Relaxed crystal structures

SrLaGaO4 (I4mm), relaxed in HSE06:
{"group": "I4mm", "cell": {"a": 3.846, "c": 12.53}, "sites": [["Sr", "2a", 0, 0, 0], ["La", "2a", 0, 0, 0.2834], ["Ga", "2a", 0, 0, 0.6356], ["O", "2a", 0, 0, 0.4737], ["O", "2a", 0, 0, 0.8072], ["O", "4b", 0, 0.5, 0.1476]]}

Cs2LaGaS4 (C2), relaxed in HSE06:
{"group": "C2", "cell": {"a": 9.009, "b": 11.659, "c": 6.642, "beta": 118.91}, "sites": [["Ga", "2a", 0, 0, 0], ["La", "2b", 0, 0.036, 0.5], ["Cs", "2a", 0, 0.3711, 0], ["Cs", "2b", 0, 0.6446, 0.5], ["S", "4c", 0.1842, 0.1151, 0.9397], ["S", "4c", 0.1666, 0.9013, 0.3385]]}

LaGaBr6 (P2), relaxed in HSE06:
{"group": "P2", "cell": {"a": 5.834, "b": 5.897, "c": 8.977, "beta": 105.02}, "sites": [["La", "1a", 0, 0, 0], ["Ga", "1b", 0, 0.1993, 0.5], ["Br", "1a", 0, 0.4889, 0], ["Br", "1c", 0.5, -0.0678, 0], ["Br", "2e", 0.1613, -0.0618, 0.3444], ["Br", "2e", 0.6956, 0.3977, 0.343]]}

LaGaBr4Cl2 (P2), relaxed in HSE06:
{"group": "P2", "cell": {"a": 5.82, "b": 5.878, "c": 8.914, "beta": 104.67}, "sites": [["La", "1a", 0, 0, 0], ["Ga", "1b", 0, 0.1953, 0.5], ["Br", "1a", 0, 0.4892, 0], ["Br", "1c", 0.5, 0.9385, 0], ["Br", "2e", 0.1669, 0.9362, 0.346], ["Cl", "2e", 0.7178, 0.3825, 0.3508]]}

Cs2LaGaO4 (I-4), relaxed in r2SCAN:
{"group": "I-4", "cell": {"a": 6.334, "c": 8.694}, "sites": [["Ga", "2a", 0, 0, 0], ["La", "2c", 0, 0.5, 0.25], ["Cs", "2b", 0, 0, 0.5], ["Cs", "2d", 0, 0.5, 0.75], ["O", "8g", 0.1186, 0.2179, 0.1152]]}

La3GaO6 (R-3), relaxed in HSE06:
{"group": "R-3", "cell": {"a": 6.032, "c": 13.964}, "sites": [["Ga", "3a", 0, 0, 0], ["La", "3b", 0, 0, 0.5], ["La", "6c", 0, 0, 0.2282], ["O", "18f", 0.0338, 0.2866, 0.0855]]}
